Relaxed structures: amorphous Ge36Se50S14

A learned potential made each cell by melting and quenching, and DFT then relaxed it at 0 K.

A cell of the glass, with its volume free (36 Ge, 14 S and 50 Se atoms), relaxed in r2SCAN+rVV10:
100
Lattice="14.2579 0 0 0 14.2579 0 0 0 14.2579" pbc="T T T"
S 2.425 7.541 0.028
Se 5.05 4.427 0.281
Se 10.885 11.98 0.315
Se 4.922 0.413 0.743
Se 12.906 1.203 0.826
Ge 3.73 9.202 0.763
Se 1.715 2.057 0.891
Ge 12.808 10.976 1.224
Ge 2.336 13.847 1.243
Ge 3.926 2.589 1.279
Se 8.695 10.12 1.601
S 5.359 8.004 1.735
Ge 10.241 8.324 1.672
S 12.349 8.975 2.101
S 2.378 10.31 2.195
Se 5.91 11.731 2.557
Ge 6.688 9.513 2.725
Ge 12.514 0.052 2.849
Se 13.903 12.37 2.789
S 7.404 1.555 2.893
Se 10.533 3.269 2.938
Se 13.625 5.073 2.969
S 4.071 3.059 3.442
Se 9.883 6.791 3.388
Ge 3.737 11.548 3.487
Se 10.332 13.655 3.536
Se 2.937 13.729 3.706
Ge 9.369 1.52 3.992
S 1.926 7.381 4.026
Ge 12.538 3.331 4.176
Ge 6.132 2.774 4.285
Se 13.807 1.32 4.361
Se 7.146 4.927 4.471
S 6.957 8.82 4.842
Ge 0.325 6.082 4.891
Ge 9.118 8.305 5.076
Se 10.54 10.162 5.387
Se 0.106 10.422 5.442
Se 7.627 12.77 5.38
Ge 2.059 9.085 5.503
Se 4.038 10.356 5.53
S 1.364 4.412 5.988
Se 5.448 1.542 6.155
S 9.173 1.927 6.178
Se 12.816 6.989 6.181
Se 11.871 3.821 6.392
Ge 7.516 0.502 6.675
Ge 7.215 5.649 6.731
Ge 9.156 11.563 6.785
Se 9.182 6.95 7.01
Ge 13.952 8.812 7.134
Ge 14.031 3.65 7.345
Se 5.315 6.869 7.535
S 1.828 8.223 7.569
Se 10.879 12.996 7.612
S 0.269 1.594 7.989
S 7.813 10.567 8.203
Se 3.807 0.17 8.456
Se 7.395 4.06 8.493
Se 3.396 3.875 8.551
Se 1.001 12.138 8.754
Se 12.599 9.46 8.907
Se 7.362 0.076 8.977
Ge 5.37 5.113 9.117
Se 13.898 4.692 9.5
Ge 9.642 13.843 9.451
Se 4.53 10.865 9.656
Ge 3.031 12.675 9.806
Se 10.759 1.702 9.873
Ge 2.885 1.845 9.961
Ge 2.003 5.668 9.957
Ge 9.163 9.985 10.022
Ge 0.14 2.224 10.253
Ge 14.244 10.597 10.285
Se 10.595 6.724 10.469
Se 1.688 9.003 10.958
S 5.23 5.9 11.218
Se 9.571 12.248 11.165
Se 5.076 2.19 11.311
Se 7.324 9.321 11.645
Ge 5.679 10.948 11.728
Se 13.121 13.718 11.839
Ge 12.454 11.317 11.942
Ge 10.089 2.398 12.048
Se 2.521 13.641 11.977
Se 8.323 3.99 12.128
Ge 11.61 8.328 12.08
Se 6.638 13.147 12.085
Se 1.896 4.41 12.164
Ge 10.2 5.415 12.334
Ge 4.205 4.245 12.359
Ge 4.692 0.124 12.62
Se 11.851 3.811 12.885
Se 13.391 6.895 13.132
Ge 0.797 8.522 13.085
Se 9.486 0.72 13.547
Se 4.072 11.004 13.55
Se 9.694 7.439 13.707
Se 0.179 10.829 13.692
Ge 11.69 14.05 13.651

A cell of the glass, with its volume free (36 Ge, 14 S and 50 Se atoms), relaxed in r2SCAN+rVV10:
100
Lattice="14.5638 0 0 0 14.5638 0 0 0 14.5638" pbc="T T T"
Se 1.065 11.963 0.227
Se 1.376 5.619 0.581
Se 3.21 2.636 0.781
Se 13.108 2.866 0.916
Se 13.786 8.518 1.138
Ge 4.403 7.421 1.567
Se 12.47 13.709 1.578
Se 6.671 8.173 1.744
Se 3.185 9.437 1.81
Se 6.867 2.099 1.874
Se 4.825 13.681 1.984
Ge 7.267 14.128 2.044
Ge 14.333 6.421 2.143
Ge 2.54 4.38 2.215
Se 10.68 6.059 2.218
Ge 4.606 1.426 2.254
Ge 13.655 1.042 2.426
Ge 12.587 4.641 2.448
Ge 0.996 9.061 2.658
Se 1.291 0.195 2.819
Se 9.153 11.11 2.967
Se 4.238 5.704 3.198
Se 9.781 1.853 3.422
Se 0.448 11.207 3.492
Se 7.528 5.156 3.712
S 1.162 3.832 3.926
S 0.807 7.253 3.954
S 5.712 10.66 4.113
Ge 11.691 3.202 4.234
Ge 7.475 2.79 4.311
Ge 9.686 5.793 4.382
Ge 1.915 1.784 4.502
Se 4.288 1.99 4.536
Se 13.15 1.489 4.729
Ge 7.614 11.602 4.679
Se 12.117 9.589 4.813
Se 7.325 14.042 4.844
Ge 10.458 11.2 4.968
Se 11.47 13.318 5.23
Ge 9.613 0.24 5.319
Ge 1.475 11.307 5.618
Se 9.481 7.73 5.739
Se 3.148 12.996 5.775
S 2.776 9.49 5.93
Ge 4.415 11.019 5.918
Se 11.026 4.59 5.956
S 5.767 7.756 6.273
S 8.771 11.031 6.488
Se 1.213 1.003 6.596
Ge 7.688 6.914 7.049
Ge 13.101 9.819 7.017
Se 14.223 7.789 7.214
Se 14.395 11.819 7.227
Se 9.543 1.5 7.279
S 7.734 4.662 7.303
Se 3.795 5.248 7.405
Se 5.45 1.808 7.924
Se 14.555 4.369 7.862
Se 5.604 11.14 7.952
Ge 1.986 2.743 8.181
Ge 5.762 4.18 8.229
Ge 12.036 7.217 8.302
Ge 5.689 8.792 8.257
Ge 7.653 0.312 8.393
Se 11.45 9.672 8.653
Se 7.752 8.047 9.138
Ge 3.762 6.053 9.647
Se 3.817 8.408 9.671
S 12.826 14.222 9.813
Ge 0.064 5.048 10.053
S 5.337 13.682 10.19
Se 1.6 1.582 10.349
Se 9.461 12.853 10.351
Ge 5.072 1.448 10.461
Se 7.789 1.804 10.462
Se 5.701 4.924 10.482
S 13.403 6.983 10.457
Se 9.894 5.423 10.637
Se 1.222 12.247 10.866
Ge 0.187 14.387 10.957
Se 2.127 5.302 11.181
Ge 11.469 13.548 11.448
Se 13.416 3.679 11.604
Ge 12.048 5.586 11.625
Ge 8.619 0.008 11.783
Ge 5.144 13.351 12.361
Se 10.608 0.751 12.81
Ge 9.339 6.228 12.799
S 4.282 11.337 12.845
Se 12.296 11.795 12.82
S 8.117 8.096 12.854
Ge 2.372 12.53 12.901
S 14.269 0.483 13.092
Se 3.359 0.125 13.159
Se 7.203 13.725 13.501
S 11.45 6.493 13.57
Se 4.513 6.637 13.872
Se 7.987 4.872 14.166
Ge 13.687 13.184 14.153
Ge 6.824 6.952 14.291

A cell of the glass, with its volume free (36 Ge, 14 S and 50 Se atoms), relaxed in r2SCAN+rVV10:
100
Lattice="14.4335 0 0 0 14.4335 0 0 0 14.4335" pbc="T T T"
Se 0.988 11.792 0.202
Se 6.284 1.031 0.378
Ge 11.181 10.619 0.405
Ge 0.358 0.646 0.549
Se 3.405 4.46 0.457
S 9.53 2.957 0.648
Ge 8.994 5.123 0.83
Ge 1.99 6.667 0.82
Se 9.754 13.907 0.788
Se 9.245 9.653 1.382
Ge 4.975 12.136 1.48
Ge 10.35 7.615 1.836
Ge 7.738 14.412 1.94
Se 12.502 11.663 2.077
Ge 2.115 11.763 2.322
Se 3.411 13.757 2.269
Se 3.906 10.18 2.388
S 6.977 12.299 2.362
S 12.659 1.043 2.455
Ge 11.333 13.662 2.539
Ge 3.045 3.681 2.654
Se 8.834 6.168 2.96
Se 12.429 7.808 2.956
Se 0.957 2.771 3.125
Ge 7.161 3.22 3.247
Se 4.721 2.115 3.404
Se 7.964 1.027 4.017
S 3.667 5.345 4.05
Se 0.685 11.581 4.186
Ge 12.392 1.202 4.727
Ge 1.859 1.205 4.864
Se 10.972 13.716 4.883
Se 11.164 3.226 4.958
Se 2.448 8.203 5.011
S 9.856 9.611 4.977
Se 14.361 5.453 5.125
Ge 11.569 8.186 5.128
Ge 4.689 3.711 5.23
Se 4.449 11.532 5.393
Ge 2.33 10.504 5.599
Se 6.917 3.973 5.701
Se 14.226 0.866 6.124
Ge 12.387 4.755 6.287
Se 10.649 6.379 6.346
Ge 0.541 7.431 6.259
Se 13.368 9.216 6.339
Se 8.046 12.052 6.687
S 5.483 0.332 6.837
Se 2.911 3.167 6.775
Ge 9.414 10.166 7.114
Ge 4.321 12.873 7.348
Ge 9.024 0.892 7.697
S 2.362 13.959 7.773
Se 4.731 7.975 7.945
Se 1.643 10.643 7.869
Ge 3.79 1.257 7.954
S 8.284 8.438 8.048
Se 11.487 0.484 8.33
S 11.117 10.751 8.338
Se 13.01 4.221 8.503
Se 1.048 6.859 8.506
S 9.307 3.264 8.611
Ge 2.616 8.626 8.768
Se 6.503 4.849 8.912
Ge 12.002 8.613 8.892
Ge 7.374 12.372 8.963
Ge 11.364 2.621 9.207
Se 5.087 11.818 9.301
Se 7.946 0.025 9.778
Ge 5.48 6.707 9.835
Se 4.233 1.689 10.233
Ge 8.386 9.022 10.195
Se 0.489 2.045 10.437
Ge 8.378 4.53 10.548
Se 13.519 9.858 10.49
S 8.325 11.189 10.62
S 3.797 5.727 10.978
Se 2.727 9.382 11.001
S 10.346 8.214 11.064
Se 1.977 12.775 11.076
Ge 2.293 0.689 11.185
Se 6.751 7.865 11.475
Se 11.374 2.906 11.59
Se 7.463 2.452 11.654
Ge 11.745 9.804 11.961
Ge 2.86 7.353 12.164
Ge 13.364 1.856 12.251
Se 10.612 11.713 12.833
Ge 1.758 3.904 12.932
Se 0.805 6.329 12.936
Se 13.257 14.188 13.212
Ge 2.724 12.803 13.327
Se 2.776 0.807 13.544
Se 4.943 12.002 13.537
Ge 7.597 2.854 13.914
S 12.564 9.088 13.953
Se 14.157 3.101 14.189
Se 3.708 8.093 14.196
Se 6.828 5.067 14.33
Se 10.716 6.391 14.278

A cell of the glass, with its volume free (36 Ge, 14 S and 50 Se atoms), relaxed in r2SCAN+rVV10:
100
Lattice="14.2798 0 0 0 14.2798 0 0 0 14.2798" pbc="T T T"
Se 2.522 9.43 0.023
Se 13.343 7.529 0.238
Ge 5.035 8.657 0.152
S 13.641 3.666 0.408
S 6.673 4 0.665
Se 2.575 5.494 0.796
Ge 12.417 5.487 0.93
Se 9.938 1.706 0.986
Ge 3.243 11.485 0.954
Se 5.644 11.097 1.097
Ge 7.58 1.999 1.189
Se 13.631 10.754 1.25
Se 2.174 1.526 1.67
Ge 1.213 3.731 1.652
Ge 13.074 8.605 2.391
Se 5.073 7.987 2.542
Ge 3.371 6.418 2.843
Se 9.502 8.19 3.034
S 8.469 4.654 3.162
Ge 0.241 11.752 3.172
Se 2.643 11.936 3.2
Se 12.279 5.4 3.29
Se 6.937 1.443 3.398
Se 13.601 13.926 3.525
S 10.188 12.367 3.735
S 0.668 3.931 3.799
Ge 10.085 6.032 3.807
Se 1.497 7.445 3.956
Se 4.495 4.742 4.095
Ge 8.426 2.91 4.543
Se 6.974 10.705 4.564
Se 10.568 1.876 4.661
Ge 12.12 12.6 4.826
Ge 2.585 3.679 4.925
Se 13.458 10.625 5.007
Ge 8.352 8.819 5.069
Se 3.057 1.414 5.21
Ge 8.869 11.809 5.466
Se 6.983 6.999 5.708
Se 10.596 5.872 6.104
Ge 1.892 7.118 6.297
Se 13.663 2.093 6.392
Ge 10.132 0.543 6.596
Se 7.361 3.456 6.591
Se 9.828 9.917 6.592
S 8.207 13.635 6.608
Ge 13.707 5.167 6.748
Se 3.739 8.489 6.687
Se 1.118 12.902 6.832
Ge 1.424 0.943 6.896
S 11.739 13.286 6.909
Se 2.044 4.769 7.004
Ge 8.424 5.585 6.983
S 0.002 7.483 7.342
Se 4.439 12.003 8.03
Se 10.164 2.064 8.403
Ge 12.542 2.289 8.532
S 6.611 9 8.572
S 5.218 5.531 8.662
Ge 4.807 7.745 8.692
Ge 2.57 13.114 8.747
Se 2.593 1.232 8.932
Se 12.47 10.297 8.913
Se 13.081 4.543 9.128
Ge 11.031 6.912 9.062
Ge 0.69 10.01 9.105
Se 8.786 5.938 9.279
Ge 6.522 12.009 9.391
Se 13.245 0.369 9.775
Se 9.093 10.783 10.112
Se 1.169 12.195 10.484
Se 6.456 14.248 10.525
Ge 4.598 5.11 10.786
Se 3.6 8.145 10.752
Ge 7.489 8.893 10.777
Se 2.451 6.08 10.944
Ge 12.308 9.372 11.034
Se 4.861 2.846 11.403
Se 10.969 7.49 11.433
Se 0.332 8.783 11.361
Se 5.476 10.603 11.372
Se 8.497 2.967 11.789
Ge 13.467 1.362 11.899
Se 11.971 3.222 11.905
Se 1.431 2.15 12.18
S 6.057 6.021 12.237
Ge 9.79 11.307 12.275
Ge 7.43 13.676 12.553
Ge 6.547 3.885 12.737
Ge 0.952 10.932 12.713
S 11.93 10.857 12.688
S 9.66 13.514 12.721
Ge 6.706 11.433 13.195
Ge 10.154 3.21 13.454
Se 2.965 13.089 13.465
S 8.49 10.182 13.741
Se 13.421 14.119 13.729
Ge 1.399 0.606 13.943
Se 6.195 0.552 14.235
Se 10.247 5.443 14.241

A cell of the glass, with its volume free (36 Ge, 14 S and 50 Se atoms), relaxed in r2SCAN+rVV10:
100
Lattice="14.2742 0 0 0 14.2742 0 0 0 14.2742" pbc="T T T"
S 4.523 2.551 0.116
S 11.59 8.165 0.18
S 9.544 11.382 0.175
Se 10.531 13.418 0.172
Se 1.962 5.671 0.274
Ge 6.525 3.614 0.589
Ge 1.316 7.876 1.013
Ge 13.069 13.955 1.225
Se 3.478 8.825 1.265
Ge 11.624 2.964 1.594
Se 14.042 11.721 1.554
Se 13.982 3.24 1.822
Se 10.596 5.097 1.804
Se 7.26 13.941 1.932
S 3.845 12.031 2.363
Ge 9.6 13.963 2.383
Se 13.98 7.426 2.617
S 7.283 3.446 2.653
Se 7.888 7.046 2.959
Ge 5.365 7.051 2.988
Se 10.48 1.745 3.277
Ge 3.542 10.034 3.322
Ge 6.699 1.379 3.443
Se 4.308 1.389 3.517
Ge 0.842 5.4 3.564
Ge 0.344 11.921 3.807
Se 10.043 12.217 3.846
Ge 3.755 13.445 4.094
Se 4.819 4.834 4.261
S 1.489 10.038 4.347
Se 5.163 9.014 4.62
Se 1.437 13.893 4.593
Se 13.08 5.224 5.023
Ge 8.721 6.629 5.084
Se 7.942 1.151 5.416
Se 10.406 8.309 5.44
Se 12.896 11.264 5.354
Ge 11.514 13.525 5.38
Se 9.634 4.518 5.492
Se 2.117 7.019 5.61
Se 5.295 12.438 5.609
S 2.012 3.221 5.795
Ge 3.343 5.029 6.008
Ge 7.378 3.551 6.057
Ge 0.025 6.413 6.612
Se 6.927 6.962 6.696
Ge 0.521 10.34 6.834
Se 12.978 2.008 6.95
Se 13.392 8.379 7.42
Se 4.775 1.526 7.585
Ge 0.648 3.242 7.561
Ge 9.871 8.875 7.642
Ge 4.63 13.477 7.648
Se 10.317 13.64 7.599
S 2.696 12.348 7.683
Se 7.947 10.187 7.967
Se 4.206 4.746 8.234
Se 4.191 8.905 8.218
S 0.328 5.236 8.482
Se 8.129 3.454 8.61
Ge 7.705 5.819 8.609
S 11.318 10.191 8.726
Se 10.061 6.626 8.811
Ge 9.648 11.709 8.767
Ge 13.489 0.963 9.026
Se 13.574 12.861 9.135
Ge 6.574 1.513 9.306
Ge 4.5 6.817 9.315
S 5.989 12.654 9.251
Se 1.382 1.874 9.369
Ge 1.577 12.427 9.602
S 1.2 10.285 10.21
S 6.512 6.556 10.338
Ge 3.228 9.368 10.346
Se 11.769 1.559 10.546
Se 4.877 2.527 10.898
Se 9.129 12.604 10.928
Se 12.87 7.522 10.968
Se 2.991 7.131 11.148
Ge 10.536 7.229 11.154
Ge 4.785 12.558 11.157
Se 2.692 13.634 11.29
Se 8.939 8.881 11.768
Se 4.706 10.325 11.924
Se 0.251 3.617 12.203
Se 12.386 11.122 12.196
Ge 10.047 10.913 12.293
Se 10.28 5.238 12.38
Ge 13.047 1.776 12.534
Ge 5.815 1.515 12.76
Ge 4.115 4.561 12.855
Ge 12.941 8.932 12.857
Se 5.999 13.449 12.986
Se 14.189 14.161 13.32
Se 7.915 2.384 13.372
Se 0.93 9.237 13.398
S 11.213 2.232 13.783
Se 5.946 5.73 14.058
Ge 14.046 4.758 14.208
Ge 11.743 5.934 14.184

A cell of the glass, with its volume free (36 Ge, 14 S and 50 Se atoms), relaxed in r2SCAN+rVV10:
100
Lattice="14.4086 0 0 0 14.4086 0 0 0 14.4086" pbc="T T T"
Se 3.554 1.251 0.154
Se 5.406 12.093 0.222
Ge 11.509 0.99 0.583
S 8.983 11.425 0.553
S 8.226 0.382 0.656
Ge 13.769 8.229 0.829
Ge 13.774 4.539 1.141
S 9.311 4.598 1.096
Se 1.793 12.254 1.074
Ge 7.397 12.798 1.243
Ge 3.805 13.537 1.179
Ge 7.151 4.098 1.406
Ge 8.333 9.467 1.444
S 5.862 5.946 1.56
Ge 14.21 1.651 1.948
S 1.188 3.419 1.869
Se 12.189 3.039 2.186
S 13.365 6.491 2.168
Se 13.817 9.995 2.434
Ge 8.168 0.841 2.858
S 6.604 9.6 2.873
Se 9.995 8.849 3.019
Ge 1.642 13.095 3.279
Se 6.819 2.773 3.354
Se 3.728 14.22 3.448
Se 2.686 7.976 3.472
Se 7.152 13.208 3.54
Se 14.265 0.191 3.821
Se 10.333 0.888 3.8
Se 3.836 4.397 4.22
Ge 0.926 9.42 4.162
Ge 8.206 9.382 4.478
Se 11.316 6.5 4.861
Se 0.39 5.043 5.044
Ge 2.467 6.175 4.994
Se 1.756 11.482 5.027
Ge 9.911 2.327 5.764
Se 12.346 3.01 5.944
Ge 13.402 6.681 5.998
Se 8.418 11.101 6.011
Se 7.667 7.6 6.065
Se 14.319 8.832 6.248
Se 7.057 0.426 6.292
Ge 4.533 4.448 6.494
Se 6.883 4.472 6.733
Ge 9.958 7.012 6.736
Se 10.764 0.228 7.173
Se 3.437 6.455 7.164
Ge 6.49 2.326 7.627
Ge 4.839 10.281 7.61
Se 4.114 2.433 7.715
Ge 11.79 4.178 7.86
Se 10.95 8.732 7.925
Ge 7.509 9.718 7.914
S 9.749 5.145 7.984
Ge 8.544 14.402 8.088
Se 13.415 5.895 8.314
Se 4.916 12.677 8.392
S 12.079 11.652 8.47
Se 1.296 11.314 8.633
S 8.384 12.343 9.01
Se 14.128 0.246 9.243
Ge 11.841 0.806 9.3
Se 8.053 1.929 9.379
S 3.838 9.294 9.575
Ge 13.857 12.331 9.647
Ge 11.631 7.212 9.776
Ge 10.441 12.118 9.911
Se 11.752 3.072 9.953
Se 7.004 7.571 10.316
S 5.428 4.238 10.643
Se 13.688 8.461 10.596
Se 1.936 5.927 10.747
Ge 1.908 10.278 10.707
Ge 5.096 12.652 10.705
S 10.731 14.115 10.914
Se 2.326 2.122 11.057
Ge 5.384 9.012 11.245
Se 10.187 10.306 11.401
Se 5.89 0.342 11.507
Ge 3.39 4.195 11.55
Se 6.598 11.017 11.546
Se 9.011 5.069 11.588
Ge 6.729 5.693 11.809
Se 2.98 12.721 11.925
Ge 12.491 9.927 11.967
Se 13.702 11.981 12.024
Ge 3.683 0.604 12.3
Se 10.932 2.342 12.984
Ge 1.38 5.976 13.056
Se 13.713 4.832 13.208
Se 4.52 8.359 13.402
Ge 9.076 3.651 13.471
Se 6.764 3.033 13.735
Se 3.273 4.739 13.848
Ge 6.29 6.881 13.966
Se 8.348 8.057 13.952
Se 1.393 8.152 14.058
Se 11.853 9.053 14.09
S 13.827 0.745 14.397
